Relaxed surfaces of Ag8NbP7N16 (P-4)

Miller indices refer to the conventional cell with roughly a = 6.9 Å, c = 7.7 Å. A slab's termination, or an adsorbate's site, needn't be the most stable one. Unless it was free, the lattice is the bulk crystal's, which may come from another functional.

A (100) slab (32 Ag, 64 N, 4 Nb and 28 P atoms), relaxed in r2SCAN with the first 52 atoms held:
128
Lattice="7.6848 0 0 0 13.8471 0 0 0 28.5941" pbc="T T F"
N 6.705 2.179 11.63
N 2.73 5.433 11.629
N 6.705 9.103 11.63
N 2.73 12.357 11.629
Ag 0 0 12.101
Nb 3.842 0 12.101
Ag 3.89 3.462 12.101
P 7.631 3.462 12.101
Ag 0 6.924 12.101
Nb 3.842 6.924 12.101
Ag 3.89 10.385 12.101
P 7.631 10.385 12.101
N 2.73 1.49 12.574
N 6.705 4.744 12.572
N 2.73 8.414 12.574
N 6.705 11.668 12.572
N 0.837 3.067 13.431
N 0.837 9.991 13.431
N 4.955 6.451 13.591
N 4.955 13.375 13.591
Ag 5.742 1.717 13.813
Ag 1.943 5.212 13.819
Ag 5.742 8.641 13.813
Ag 1.943 12.136 13.819
P 1.829 1.834 13.873
P 5.856 5.151 13.935
P 1.829 8.758 13.873
P 5.856 12.075 13.935
N 0.98 0.471 14.281
N 4.841 3.894 14.314
N 0.98 7.394 14.281
N 4.841 10.818 14.314
N 2.844 2.212 15.13
N 2.844 9.136 15.13
N 6.848 5.593 15.168
N 6.848 12.517 15.168
P 0.054 0 15.563
Ag 3.795 0 15.563
Ag 0 3.462 15.563
P 3.842 3.462 15.563
P 0.054 6.924 15.563
Ag 3.795 6.924 15.563
Ag 0 10.385 15.563
P 3.842 10.385 15.563
N 6.848 1.33 15.957
N 2.844 4.711 15.995
N 6.848 8.254 15.957
N 2.844 11.635 15.995
N 4.841 3.029 16.812
N 0.98 6.453 16.845
N 4.841 9.953 16.812
N 0.98 13.376 16.845
N 4.909 0.731 5.531
N 4.909 7.655 5.531
N 4.49 0.425 6.494
N 4.49 7.349 6.494
N 6.798 5.652 8.03
N 6.798 12.576 8.03
Ag 7.373 3.544 8.356
Ag 7.373 10.468 8.356
Ag 3.901 6.504 8.546
Ag 3.901 13.428 8.546
P 3.568 3.165 8.831
P 3.568 10.088 8.831
P 7.416 6.719 8.948
P 7.416 13.643 8.948
N 6.917 1.349 9.036
N 6.917 8.273 9.036
N 2.771 4.614 9.1
N 2.771 11.537 9.1
Ag 2.049 1.569 9.751
Ag 2.049 8.492 9.751
N 4.926 3.084 9.875
N 1.008 6.477 9.946
N 4.926 10.007 9.875
N 1.008 13.401 9.946
P 5.876 1.789 10.266
Ag 5.708 5.178 10.329
P 5.876 8.713 10.266
Ag 5.708 12.101 10.329
P 1.804 5.033 10.353
P 1.804 11.956 10.353
N 4.962 0.478 10.579
N 4.962 7.402 10.579
N 0.785 3.852 10.762
N 0.785 10.775 10.762
P 5.843 1.771 17.197
Ag 5.681 5.228 17.233
P 5.843 8.695 17.197
Ag 5.681 12.152 17.233
Ag 2.019 1.658 17.315
P 1.864 5.109 17.253
Ag 2.019 8.581 17.315
P 1.864 12.032 17.253
N 4.921 0.499 17.647
N 0.947 3.813 17.647
N 4.921 7.422 17.647
N 0.947 10.737 17.647
N 6.727 2.179 18.515
N 6.727 9.103 18.515
N 2.707 5.529 18.593
N 2.707 12.453 18.593
Ag 7.626 0.056 18.915
P 7.65 3.459 18.914
Ag 7.626 6.979 18.915
P 7.65 10.382 18.914
Ag 3.871 3.55 19.212
Nb 3.926 6.872 19.204
Ag 3.871 10.473 19.212
Nb 3.926 13.796 19.204
N 6.776 4.791 19.308
N 6.776 11.715 19.308
N 2.904 1.569 19.686
N 2.904 8.492 19.686
N 0.799 3.101 20.292
N 0.799 10.025 20.292
P 1.518 1.673 20.479
P 5.585 4.689 20.517
P 1.518 8.596 20.479
P 5.585 11.612 20.517
N 5.018 6.241 20.698
N 5.018 13.164 20.698
Ag 1.401 5.371 20.867
Ag 1.401 12.294 20.867
Ag 6.699 0.327 21.497
N 1.115 0.605 21.538
Ag 6.699 7.251 21.497
N 1.115 7.529 21.538

A (100) slab (16 Ag, 32 N, 2 Nb and 14 P atoms), relaxed in r2SCAN with the first 26 atoms held:
64
Lattice="6.9235 0 0 0 7.6848 0 0 0 27.7695" pbc="T T F"
Ag 5.212 1.943 11.266
Ag 1.717 5.742 11.272
N 6.451 4.955 11.493
N 3.067 0.837 11.653
N 1.49 2.73 12.511
N 4.744 6.705 12.513
Ag 0 0 12.983
Nb 0 3.842 12.983
Ag 3.462 3.89 12.983
P 3.462 7.631 12.983
N 5.433 2.73 13.456
N 2.179 6.705 13.454
N 3.856 0.837 14.314
N 0.473 4.955 14.474
Ag 1.712 1.943 14.701
Ag 5.206 5.742 14.695
P 5.089 1.829 14.756
P 1.772 5.856 14.818
N 6.453 0.98 15.163
N 3.029 4.841 15.196
N 4.711 2.844 16.013
N 1.33 6.848 16.051
Ag 3.462 0 16.445
P 0 0.054 16.445
Ag 0 3.795 16.445
P 3.462 3.842 16.445
N 3.801 1.216 7.206
N 0.252 4.822 7.327
Ag 1.657 1.796 7.529
Ag 5.071 5.46 7.56
P 4.913 1.692 8.161
P 1.373 5.422 8.201
N 6.424 1.073 8.27
N 2.887 4.799 8.287
N 1.265 6.824 9.038
N 4.789 3.017 9.124
Ag 3.435 7.611 9.193
P 6.88 0.073 9.506
Ag 0.053 3.745 9.514
P 3.424 3.873 9.55
N 5.551 6.885 9.915
N 2.243 2.827 9.98
N 0.497 0.952 10.794
N 3.864 4.897 10.773
P 5.149 5.876 11.144
P 1.848 1.819 11.214
N 5.618 6.806 16.832
N 2.171 2.893 16.883
N 0.435 1.003 17.732
N 3.94 4.796 17.687
Ag 1.766 5.647 18.094
P 5.168 5.809 18.065
P 1.751 1.909 18.152
N 3.093 0.974 18.53
Ag 5.373 2.003 18.543
N 6.513 5.011 18.529
N 4.668 6.705 19.378
P 3.16 7.314 19.443
N 1.414 2.776 19.479
Ag 6.853 7.383 19.986
Nb 0.073 4.056 20.126
Ag 3.409 3.316 20.196
N 2.022 6.735 20.324
N 5.479 3.268 20.563

A (111) slab (24 Ag, 48 N, 3 Nb and 21 P atoms), relaxed in r2SCAN with the first 32 atoms held:
96
Lattice="9.7914 0 0 4.8957 9.1117 0 0 0 26.3324" pbc="T T F"
N 13.299 6.54 11.519
P 12.137 5.417 11.604
P 9.835 1.048 11.655
N 6.104 2.018 11.713
N 1.228 2.185 11.716
P 7.446 5.37 11.679
N 8.602 6.56 11.7
P 4.852 0.938 11.827
N 8.005 3.897 12.145
N 3.022 4.028 12.204
N 5.615 8.775 12.151
N 10.369 8.573 12.257
N 8.583 1.401 12.681
P 7.344 2.49 12.695
N 6.284 5.767 12.733
N 10.981 5.939 12.674
Nb 4.896 7.092 12.723
P 9.791 7.092 12.723
N 3.667 1.474 12.832
P 2.448 2.581 12.752
Ag 4.891 4.187 13.748
Ag 7.32 8.691 13.747
Ag 12.262 8.696 13.74
Ag 9.796 4.162 13.787
N 6.682 2.586 14.202
N 1.874 2.696 14.295
N 9.214 7.295 14.263
N 4.176 7.284 14.492
Ag 4.896 1.22 14.788
Ag 9.791 1.22 14.788
Ag 12.239 5.736 14.763
Ag 7.344 5.816 14.813
N 3.203 0.119 7.313
P 4.796 3.802 7.47
N 10.874 4.644 7.665
N 5.904 4.959 7.713
N 8.425 0.068 7.758
N 5.428 2.327 7.892
N 10.237 2.038 8.034
N 12.818 6.485 8.039
P 7.249 8.108 7.96
P 9.816 3.568 8.079
N 7.827 6.653 8.091
P 12.365 7.982 8.083
N 10.863 8.293 8.334
Nb 4.705 0.687 8.411
N 8.319 3.972 8.358
P 9.66 0.625 8.632
P 12.14 5.081 8.589
P 7.198 5.203 8.568
N 5.869 8.496 8.635
N 3.563 4.005 8.653
Ag 7.09 2.188 9.516
Ag 9.725 6.827 9.647
Ag 2.482 2.216 9.661
Ag 4.87 6.641 9.686
N 11.485 5.231 10.107
N 9.151 0.884 10.166
N 6.823 5.273 10.166
N 4.243 0.772 10.306
Ag 4.885 3.842 10.691
Ag 9.756 3.88 10.678
Ag 7.408 8.427 10.785
Ag 12.244 8.492 10.787
P 7.297 2.814 15.715
N 8.494 3.91 15.66
P 2.56 2.741 15.809
N 3.685 3.973 15.782
P 9.857 7.453 15.813
N 11.037 8.598 15.756
N 6.057 8.577 15.859
P 4.806 7.484 15.998
N 3.147 1.27 16.193
N 7.915 1.401 16.253
N 5.453 6.018 16.374
N 10.45 6.091 16.465
N 6.098 3.378 16.632
N 8.546 7.826 16.696
P 4.93 4.498 16.778
P 7.387 8.973 16.779
P 7.27 0.018 16.871
N 11.207 3.094 16.903
N 13.416 8.016 17.013
Nb 9.716 4.337 17.118
Ag 12.338 6.131 17.786
N 6.612 0.294 18.349
Ag 5.26 2.132 18.398
N 4.597 4.594 18.399
N 7.083 8.999 18.394
Ag 10.592 1.539 18.533
N 8.845 3.937 18.743
Ag 5.955 7.108 18.652
Ag 9.391 8.743 18.678
Ag 2.781 3.499 18.751
Ag 7.97 1.974 18.979
Ag 6.806 4.528 19.017

A (112) slab (32 Ag, 64 N, 4 Nb and 28 P atoms), relaxed in r2SCAN with the first 46 atoms held:
128
Lattice="9.7914 0 0 0 12.447 0 0 0 26.7217" pbc="T T F"
N 1.786 2.376 11.455
Ag 0 0.893 11.555
Ag 4.896 0.893 11.555
N 6.77 2.449 11.579
Ag 4.9 4.001 11.586
Ag 9.787 4.037 11.558
Nb 0 7.117 11.555
P 4.896 7.117 11.555
N 5.473 8.669 11.606
N 0.72 8.895 11.573
P 0.044 10.366 11.564
P 4.852 10.205 11.691
N 6.104 11.261 11.941
N 1.228 11.419 11.999
N 8.583 10.358 12.65
N 3.667 10.378 12.816
N 8.005 0.444 12.971
P 7.446 1.988 13.02
P 2.346 2.057 12.966
Ag 7.344 5.162 13.029
Ag 7.367 8.293 13.046
P 7.344 11.382 13.024
N 3.022 0.548 13.071
Ag 2.448 5.221 13.103
N 4.318 6.798 13.074
Ag 2.425 8.286 13.051
P 2.448 11.448 13.108
N 3.508 3.145 13.258
N 9.072 6.712 13.286
N 8.602 3.104 13.435
N 6.284 2.013 14.147
N 1.189 2.195 14.148
N 6.682 10.972 14.477
Ag 0.004 0.149 14.609
Ag 4.891 0.186 14.58
P 0 3.266 14.577
Nb 4.896 3.266 14.577
N 0.578 4.818 14.628
N 5.615 5.044 14.595
P 4.94 6.515 14.587
Ag 0 9.489 14.577
Ag 4.896 9.489 14.577
N 1.874 11.045 14.602
P 9.747 6.354 14.713
N 1.208 7.41 14.964
N 6.124 7.567 15.022
N 4.829 9.614 7.556
N 9.509 9.871 7.651
Ag 5.721 7.874 7.974
Ag 0.912 8.092 7.985
N 0.294 0.148 8.256
N 5.373 0.152 8.368
Nb 4.05 10.95 8.378
Ag 4.828 4.898 8.48
N 6.593 6.11 8.459
N 1.846 6.315 8.581
N 1.953 10.631 8.622
P 0.356 10.976 8.641
Ag 0.009 5.051 8.657
Ag 8.235 8.651 8.902
P 4.973 1.5 9.023
P 9.789 1.489 8.988
N 1.017 2.713 8.989
N 5.913 2.769 9.145
N 3.438 1.719 9.427
N 8.332 1.749 9.511
Ag 7.143 11.578 9.579
Ag 2.703 8.83 9.819
P 2.35 2.851 9.95
N 3.072 4.299 9.856
P 7.146 5.894 9.941
N 7.884 4.372 10.012
P 2.49 5.874 9.983
P 7.272 2.874 10.064
N 9.315 10.878 10.101
N 8.323 6.97 10.293
N 4.25 10.633 10.264
Ag 2.463 12.286 10.292
N 3.673 6.944 10.459
N 1.387 5.824 11.209
N 6.055 5.989 11.216
N 3.699 6.519 15.683
Ag 2.487 4.469 15.947
N 8.579 6.526 15.873
Ag 7.353 4.441 16.037
P 2.465 7.569 16.008
N 3.104 9.065 16.009
P 7.261 10.684 15.998
Ag 2.344 1.257 16.094
N 9.227 2.937 16.102
P 7.351 7.631 16.086
N 7.947 9.156 16.117
P 2.476 10.603 16.092
Ag 7.32 1.329 16.193
N 4.096 2.886 16.286
N 8.447 11.748 16.292
N 3.652 11.731 16.391
N 6.039 10.806 17.065
N 1.348 10.601 17.242
N 1.874 7.104 17.497
P 4.853 11.853 17.543
N 5.428 0.977 17.58
P 0.014 2.651 17.63
Ag 4.98 5.714 17.632
N 6.717 7.214 17.571
P 4.821 2.462 17.693
Ag 0.016 8.813 17.731
Ag 5.028 8.751 17.705
N 0.72 1.233 17.807
Nb 9.698 11.832 17.791
N 6.023 3.582 17.927
Ag 9.741 5.891 17.959
N 1.106 3.867 18.076
P 2.603 3.912 18.594
N 8.549 2.788 18.662
N 3.563 2.683 18.798
P 2.698 6.887 18.885
P 7.627 6.868 18.918
Ag 2.573 0.428 19.035
P 7.254 3.702 19.068
N 3.096 5.316 19.119
N 7.836 5.274 19.08
N 4.406 11.522 19.065
N 8.691 11.34 19.264
Ag 7.963 0.926 19.62
Ag 3.469 9.775 19.594
Ag 6.584 11.062 19.594
N 2.924 7.852 20.036

A (001) slab (32 Ag, 64 N, 4 Nb and 28 P atoms), relaxed in r2SCAN with the first 56 atoms held:
128
Lattice="6.9235 0 0 0 13.8471 0 0 0 30.1496" pbc="T T F"
N 4.744 0.471 12.266
N 2.179 6.453 12.266
N 4.744 7.394 12.266
N 2.179 13.376 12.266
N 5.593 3.067 12.409
N 1.33 3.856 12.409
N 5.593 9.991 12.409
N 1.33 10.78 12.409
Ag 0 0 13.246
P 3.462 0 13.192
Ag 3.462 3.462 13.246
Ag 0 6.924 13.246
P 3.462 6.924 13.192
Ag 3.462 10.385 13.246
P 0 3.462 13.3
P 0 10.385 13.3
N 3.067 1.33 14.083
N 3.856 5.593 14.083
N 3.067 8.254 14.083
N 3.856 12.517 14.083
N 0.471 2.179 14.226
N 6.453 4.744 14.226
N 0.471 9.103 14.226
N 6.453 11.668 14.226
P 1.834 1.772 15.075
P 5.089 5.151 15.075
P 1.834 8.696 15.075
P 5.089 12.075 15.075
Ag 5.212 1.717 15.189
Ag 1.712 5.206 15.189
Ag 5.212 8.641 15.189
Ag 1.712 12.13 15.189
N 1.49 0.473 15.976
N 5.433 6.451 15.976
N 1.49 7.396 15.976
N 5.433 13.375 15.976
N 2.212 3.029 16.09
N 4.711 3.894 16.09
N 2.212 9.953 16.09
N 4.711 10.818 16.09
Ag 0 3.462 17.041
Ag 0 10.385 17.041
Nb 0 0 17.089
Ag 3.462 0 17.136
P 3.462 3.462 17.089
Nb 0 6.924 17.089
Ag 3.462 6.924 17.136
P 3.462 10.385 17.089
N 3.894 2.212 18.087
N 3.029 4.711 18.087
N 3.894 9.136 18.087
N 3.029 11.635 18.087
N 6.451 1.49 18.201
N 0.473 5.433 18.201
N 6.451 8.414 18.201
N 0.473 12.357 18.201
P 2.654 8.703 7.531
P 4.27 12.068 7.531
Ag 5.139 8.916 7.598
Ag 1.784 11.855 7.598
N 6.1 7.109 7.728
N 0.824 13.662 7.728
Ag 4.619 1.578 7.801
Ag 2.305 5.346 7.801
Ag 1.719 1.582 7.875
Ag 5.204 5.341 7.875
N 1.982 7.396 8.079
N 4.941 13.374 8.079
N 2.209 3.381 8.629
N 4.714 3.543 8.629
N 2.222 9.928 8.603
N 4.702 10.842 8.603
Ag 0 3.462 9.217
Nb 0.281 7.092 9.204
Nb 6.643 13.679 9.204
Ag 0 10.385 9.313
P 3.462 10.385 9.636
P 3.462 3.462 9.682
N 6.333 1.465 10.353
N 0.591 5.458 10.353
N 6.483 8.368 10.504
N 3.896 9.109 10.501
N 3.027 11.662 10.501
N 0.441 12.403 10.504
N 3.729 2.169 10.633
N 3.194 4.755 10.633
Ag 1.561 1.562 11.098
Ag 5.363 5.362 11.098
Ag 1.729 8.599 11.306
Ag 5.194 12.172 11.306
P 5.123 1.809 11.413
P 1.801 5.115 11.413
P 5.185 8.723 11.423
P 1.738 12.048 11.423
Ag 1.733 1.665 18.972
Ag 5.19 5.258 18.972
P 5.15 1.89 19.103
P 1.774 5.034 19.103
P 5.126 8.748 19.066
P 1.798 12.022 19.066
Ag 1.597 8.481 19.405
Ag 5.327 12.29 19.405
N 4.746 7.429 19.909
N 2.177 13.341 19.909
N 4.698 0.592 19.981
N 2.225 6.332 19.981
N 5.554 3.172 20.06
N 1.369 3.752 20.06
N 5.54 10.005 20.091
N 1.384 10.766 20.091
P 3.464 6.997 20.849
P 0 10.385 20.802
P 3.46 13.773 20.849
P 0 3.462 20.935
Ag 3.462 3.462 21.369
Ag 3.462 10.385 21.508
N 2.778 8.239 21.623
N 4.145 12.532 21.623
N 2.752 1.154 21.754
N 4.171 5.77 21.754
N 0.258 2.19 21.904
N 6.666 4.734 21.904
P 1.182 0.952 22.115
P 5.742 5.972 22.115
Ag 0.725 7.462 22.125
Ag 6.199 13.309 22.125
N 0.352 9.847 22.389
N 6.572 10.924 22.389
